Relaxed structures: Mg(0001) on Mo2C(101) (ζ-Fe2N structure)

The metal film is strained to fit the substrate, and the learned potential PET-MAD placed it. DFT then relaxed the substrate's upper half and the film's two nearest planes, with the rest of the film rigid.

The interface (36 C, 60 Mg and 72 Mo atoms), relaxed in r2SCAN+rVV10:
168
Lattice="-7.0197 6.0399 0 -7.0197 -12.0799 0 0 0 30.1047" pbc="T T F"
Mo -6.095 -8.302 5.5
C -11.745 -6.781 5.513
C -4.725 -6.781 5.513
C -11.748 -3.767 5.515
C -4.729 -3.767 5.515
Mo -6.095 -2.262 5.5
C -4.725 -0.741 5.513
C -4.729 2.273 5.515
Mo -6.095 3.778 5.5
Mo -13.255 -5.281 5.655
C -8.303 -5.338 5.688
Mo -6.236 -5.281 5.655
C -8.303 0.702 5.688
C -1.283 0.702 5.688
Mo -6.236 0.759 5.655
Mo -10.371 -5.283 6.053
Mo -3.352 -5.283 6.053
Mo -3.352 0.757 6.053
Mo -10.419 -8.304 6.266
Mo -10.419 -2.264 6.266
Mo -3.399 -2.264 6.266
Mo -8.244 -9.769 7.119
Mo -8.244 -3.729 7.119
Mo -8.244 2.31 7.119
Mo -8.212 -6.74 7.238
Mo -8.212 -0.7 7.238
Mo -1.192 -0.7 7.238
C -6.771 -8.296 7.381
C -6.771 -2.256 7.381
C -6.771 3.784 7.381
Mo -12.323 -6.77 7.677
Mo -5.303 -6.77 7.677
Mo -12.329 -3.798 7.677
Mo -5.309 -3.798 7.677
Mo -5.303 -0.73 7.677
Mo -5.309 2.242 7.677
Mo -10.127 -8.267 8.815
Mo -10.096 -5.324 8.804
Mo -10.127 -2.227 8.815
Mo -3.107 -2.227 8.815
Mo -10.096 0.716 8.804
Mo -3.076 0.716 8.804
C -8.659 -9.799 9.147
C -12.168 -5.301 9.147
C -5.149 -5.301 9.147
C -8.659 -3.759 9.147
C -5.149 0.739 9.147
C -8.659 2.281 9.147
Mo -7.227 -11.344 9.407
Mo -7.194 -8.324 9.443
Mo -7.227 -5.304 9.407
Mo -7.194 -2.284 9.443
Mo -7.227 0.736 9.407
Mo -7.194 3.756 9.443
Mo -12 -6.76 10.625
Mo -4.981 -6.764 10.629
Mo -12.054 -3.737 10.583
Mo -5.018 -3.74 10.58
Mo -4.977 -0.728 10.624
Mo -5.021 2.303 10.569
C -10.589 -8.309 10.921
C -7.068 -6.785 10.891
C -10.591 -2.276 10.923
C -3.564 -2.274 10.932
C -7.066 -0.754 10.887
C -7.071 5.3 10.885
Mo -9.148 -6.787 11.14
Mo -9.142 -0.752 11.144
Mo -2.131 -0.742 11.143
Mo -9.141 -9.812 11.181
Mo -9.138 -3.78 11.179
Mo -9.135 2.26 11.181
Mo -6.984 -8.323 12.338
Mo -6.959 -2.305 12.324
Mo -6.984 3.752 12.31
Mo -6.955 -11.359 12.39
Mo -6.937 -5.33 12.399
Mo -6.936 0.698 12.394
C -9.021 -5.317 12.638
C -12.538 -3.777 12.643
C -5.491 -3.788 12.631
C -9.011 0.729 12.645
C -2.005 0.733 12.65
C -5.51 2.257 12.6
Mo -11.116 -5.345 12.842
Mo -4.087 0.686 12.848
Mo -4.078 -5.357 12.852
Mo -11.047 -8.355 12.965
Mo -11.041 -2.331 12.962
Mo -4.006 -2.32 12.98
Mo -8.902 -9.723 13.994
Mo -8.834 -3.695 13.967
Mo -8.827 2.351 13.993
Mo -8.94 -6.833 14.065
Mo -8.894 -0.801 14.06
Mo -1.905 -0.781 14.078
C -7.429 -8.271 14.441
C -10.969 -6.795 14.408
C -7.378 -2.255 14.432
C -10.934 -0.744 14.387
C -3.926 -0.72 14.437
C -7.405 3.818 14.424
Mo -5.946 -6.768 14.533
Mo -12.995 -6.735 14.478
Mo -5.948 -0.727 14.481
Mo -6.003 2.327 14.546
Mo -6.048 -9.773 14.612
Mo -5.973 -3.734 14.609
Mg -10.711 -5.241 15.851
Mg -3.487 -5.233 15.875
Mg -10.671 -2.371 15.881
Mg -3.627 -2.217 16.025
Mg -3.884 0.879 15.953
Mg -11.077 -8.289 16.085
Mg -7.867 -5.223 16.314
Mg -0.918 0.71 16.337
Mg -7.522 0.809 16.392
Mg -8.087 -8.292 16.58
Mg -7.709 -2.13 16.612
Mg -7.489 3.816 16.634
Mg -5.591 -6.88 17.364
Mg -12.697 -3.952 17.394
Mg -5.494 -3.873 17.408
Mg -9.768 -1.254 18.924
Mg -9.319 1.983 18.886
Mg -10.192 -4.583 19.122
Mg -1.779 -0.925 19.201
Mg -10.553 -7.835 19.302
Mg -4.061 1.091 19.301
Mg -8.2 -9.846 19.351
Mg -7.803 -6.554 19.395
Mg -12.964 -5.987 19.44
Mg -6.945 -0.14 19.375
Mg -6.406 2.996 19.391
Mg -7.448 -3.331 19.52
Mg -4.562 -2.048 19.5
Mg -5.404 -8.55 19.771
Mg -4.942 -5.349 19.755
Mg -7.344 -8.293 22.031
Mg -4.536 -7.085 22.031
Mg -9.684 -6.28 22.031
Mg -6.876 -5.072 22.031
Mg -12.024 -4.267 22.031
Mg -4.068 -3.864 22.031
Mg -9.216 -3.059 22.031
Mg -6.408 -1.851 22.031
Mg -3.6 -0.643 22.031
Mg -8.748 0.162 22.031
Mg -0.792 0.565 22.031
Mg -5.94 1.37 22.031
Mg -3.132 2.578 22.031
Mg -8.28 3.384 22.031
Mg -5.472 4.592 22.031
Mg -8.436 -9.77 24.594
Mg -5.628 -8.562 24.594
Mg -10.776 -7.757 24.594
Mg -7.968 -6.549 24.594
Mg -13.116 -5.743 24.594
Mg -5.16 -5.341 24.594
Mg -10.308 -4.535 24.594
Mg -7.5 -3.327 24.594
Mg -4.692 -2.119 24.594
Mg -9.84 -1.314 24.594
Mg -1.884 -0.911 24.594
Mg -7.032 -0.106 24.594
Mg -4.224 1.102 24.594
Mg -9.372 1.907 24.594
Mg -6.564 3.115 24.594

The strained film alone (60 Mg atoms), relaxed in r2SCAN+rVV10:
60
Lattice="-7.0197 6.0399 0 -7.0197 -12.0799 0 0 0 30.1047" pbc="T T F"
Mg -6.301 -10.118 16.776
Mg -8.644 -8.105 16.772
Mg -5.835 -6.899 16.773
Mg -10.983 -6.096 16.773
Mg -8.174 -4.886 16.772
Mg -5.369 -3.678 16.777
Mg -10.512 -2.869 16.777
Mg -2.56 -2.47 16.77
Mg -7.706 -1.66 16.777
Mg -4.898 -0.457 16.777
Mg -10.045 0.352 16.773
Mg -2.091 0.752 16.774
Mg -7.238 1.561 16.773
Mg -4.431 2.764 16.773
Mg -6.771 4.778 16.783
Mg -8.215 -9.812 19.413
Mg -5.408 -8.605 19.415
Mg -10.556 -7.796 19.412
Mg -7.747 -6.592 19.415
Mg -12.897 -5.785 19.418
Mg -4.939 -5.384 19.416
Mg -10.087 -4.577 19.414
Mg -7.279 -3.37 19.412
Mg -4.472 -2.162 19.415
Mg -9.619 -1.356 19.416
Mg -1.665 -0.954 19.417
Mg -6.811 -0.149 19.413
Mg -4.004 1.061 19.419
Mg -9.151 1.865 19.416
Mg -6.344 3.073 19.417
Mg -7.344 -8.293 22.031
Mg -4.536 -7.085 22.031
Mg -9.684 -6.28 22.031
Mg -6.876 -5.072 22.031
Mg -12.024 -4.267 22.031
Mg -4.068 -3.864 22.031
Mg -9.216 -3.059 22.031
Mg -6.408 -1.851 22.031
Mg -3.6 -0.643 22.031
Mg -8.748 0.162 22.031
Mg -0.792 0.565 22.031
Mg -5.94 1.37 22.031
Mg -3.132 2.578 22.031
Mg -8.28 3.384 22.031
Mg -5.472 4.592 22.031
Mg -8.436 -9.77 24.594
Mg -5.628 -8.562 24.594
Mg -10.776 -7.757 24.594
Mg -7.968 -6.549 24.594
Mg -13.116 -5.743 24.594
Mg -5.16 -5.341 24.594
Mg -10.308 -4.535 24.594
Mg -7.5 -3.327 24.594
Mg -4.692 -2.119 24.594
Mg -9.84 -1.314 24.594
Mg -1.884 -0.911 24.594
Mg -7.032 -0.106 24.594
Mg -4.224 1.102 24.594
Mg -9.372 1.907 24.594
Mg -6.564 3.115 24.594

The substrate's slab alone (36 C and 72 Mo atoms), relaxed in r2SCAN+rVV10:
108
Lattice="-7.0197 6.0399 0 -7.0197 -12.0799 0 0 0 30.1047" pbc="T T F"
Mo -6.095 -8.302 5.5
C -11.745 -6.781 5.513
C -4.725 -6.781 5.513
C -11.748 -3.767 5.515
C -4.729 -3.767 5.515
Mo -6.095 -2.262 5.5
C -4.725 -0.741 5.513
C -4.729 2.273 5.515
Mo -6.095 3.778 5.5
Mo -13.255 -5.281 5.655
C -8.303 -5.338 5.688
Mo -6.236 -5.281 5.655
C -8.303 0.702 5.688
C -1.283 0.702 5.688
Mo -6.236 0.759 5.655
Mo -10.371 -5.283 6.053
Mo -3.352 -5.283 6.053
Mo -3.352 0.757 6.053
Mo -10.419 -8.304 6.266
Mo -10.419 -2.264 6.266
Mo -3.399 -2.264 6.266
Mo -8.244 -9.769 7.119
Mo -8.244 -3.729 7.119
Mo -8.244 2.31 7.119
Mo -8.212 -6.74 7.238
Mo -8.212 -0.7 7.238
Mo -1.192 -0.7 7.238
C -6.771 -8.296 7.381
C -6.771 -2.256 7.381
C -6.771 3.784 7.381
Mo -12.323 -6.77 7.677
Mo -5.303 -6.77 7.677
Mo -12.329 -3.798 7.677
Mo -5.309 -3.798 7.677
Mo -5.303 -0.73 7.677
Mo -5.309 2.242 7.677
Mo -10.127 -8.267 8.815
Mo -10.096 -5.324 8.804
Mo -10.127 -2.227 8.815
Mo -3.107 -2.227 8.815
Mo -10.096 0.716 8.804
Mo -3.076 0.716 8.804
C -8.659 -9.799 9.147
C -12.168 -5.301 9.147
C -5.149 -5.301 9.147
C -8.659 -3.759 9.147
C -5.149 0.739 9.147
C -8.659 2.281 9.147
Mo -7.227 -11.344 9.407
Mo -7.194 -8.324 9.443
Mo -7.227 -5.304 9.407
Mo -7.194 -2.284 9.443
Mo -7.227 0.736 9.407
Mo -7.194 3.756 9.443
Mo -11.994 -6.754 10.617
Mo -4.974 -6.754 10.617
Mo -12.05 -3.744 10.594
Mo -5.03 -3.744 10.594
Mo -4.974 -0.714 10.617
Mo -5.03 2.296 10.594
C -10.595 -8.305 10.936
C -7.063 -6.798 10.872
C -10.595 -2.265 10.936
C -3.575 -2.265 10.936
C -7.063 -0.758 10.872
C -7.063 5.282 10.872
Mo -9.136 -6.785 11.141
Mo -9.136 -0.745 11.141
Mo -2.116 -0.745 11.141
Mo -9.165 -9.828 11.163
Mo -9.166 -3.788 11.163
Mo -9.165 2.252 11.163
Mo -6.926 -11.387 12.392
Mo -6.96 -8.281 12.399
Mo -6.926 -5.347 12.392
Mo -6.96 -2.241 12.399
Mo -6.926 0.693 12.392
Mo -6.96 3.799 12.399
C -8.999 -5.324 12.646
C -12.53 -3.776 12.64
C -5.51 -3.776 12.64
C -8.999 0.716 12.646
C -1.98 0.716 12.646
C -5.51 2.264 12.64
Mo -11.059 -5.301 12.88
Mo -4.04 -5.301 12.88
Mo -4.04 0.739 12.88
Mo -11.033 -8.366 12.981
Mo -11.033 -2.326 12.981
Mo -4.013 -2.326 12.981
Mo -8.766 -9.633 13.833
Mo -8.766 -3.593 13.833
Mo -8.766 2.447 13.833
Mo -8.947 -6.88 14.031
Mo -8.947 -0.84 14.031
Mo -1.927 -0.84 14.031
C -10.93 -6.753 14.415
Mo -12.952 -6.748 14.386
Mo -5.932 -6.748 14.386
C -10.93 -0.714 14.415
Mo -5.932 -0.708 14.386
C -3.911 -0.714 14.415
Mo -6.168 -9.817 14.517
Mo -6.168 -3.777 14.517
Mo -6.168 2.263 14.517
C -7.428 -8.202 14.706
C -7.428 -2.162 14.706
C -7.428 3.878 14.706

The strained film alone (60 Mg atoms), relaxed in r2SCAN+rVV10:
60
Lattice="-7.0197 6.0399 0 -7.0197 -12.0799 0 0 0 30.1047" pbc="T T F"
Mg -8.174 -8.631 16.84
Mg -5.367 -7.423 16.84
Mg -10.514 -6.618 16.84
Mg -7.706 -5.41 16.84
Mg -12.854 -4.605 16.84
Mg -4.899 -4.202 16.84
Mg -10.046 -3.397 16.84
Mg -2.091 -2.994 16.84
Mg -7.238 -2.189 16.84
Mg -4.431 -0.981 16.84
Mg -9.578 -0.175 16.84
Mg -1.623 0.227 16.84
Mg -6.77 1.033 16.84
Mg -3.963 2.241 16.84
Mg -6.302 4.254 16.84
Mg -9.075 -10.146 19.48
Mg -6.267 -8.938 19.48
Mg -11.415 -8.132 19.48
Mg -8.607 -6.924 19.48
Mg -13.754 -6.119 19.48
Mg -5.799 -5.716 19.48
Mg -10.947 -4.911 19.48
Mg -2.991 -4.508 19.48
Mg -8.139 -3.703 19.48
Mg -5.331 -2.495 19.48
Mg -10.479 -1.69 19.48
Mg -2.523 -1.287 19.48
Mg -7.671 -0.482 19.48
Mg -4.863 0.726 19.48
Mg -7.203 2.739 19.48
Mg -8.131 -8.638 22.114
Mg -5.323 -7.43 22.114
Mg -10.471 -6.625 22.114
Mg -7.663 -5.417 22.114
Mg -12.811 -4.611 22.114
Mg -4.855 -4.209 22.114
Mg -10.003 -3.403 22.114
Mg -2.048 -3.001 22.114
Mg -7.195 -2.195 22.114
Mg -4.387 -0.987 22.114
Mg -9.535 -0.182 22.114
Mg -1.58 0.221 22.114
Mg -6.727 1.026 22.114
Mg -3.92 2.234 22.114
Mg -6.259 4.247 22.114
Mg -9.223 -10.114 24.677
Mg -6.415 -8.906 24.677
Mg -11.563 -8.101 24.677
Mg -8.755 -6.893 24.677
Mg -13.903 -6.088 24.677
Mg -5.947 -5.685 24.677
Mg -11.095 -4.88 24.677
Mg -3.14 -4.477 24.677
Mg -8.287 -3.672 24.677
Mg -5.479 -2.464 24.677
Mg -10.627 -1.658 24.677
Mg -2.672 -1.256 24.677
Mg -7.819 -0.451 24.677
Mg -5.011 0.758 24.677
Mg -7.351 2.771 24.677
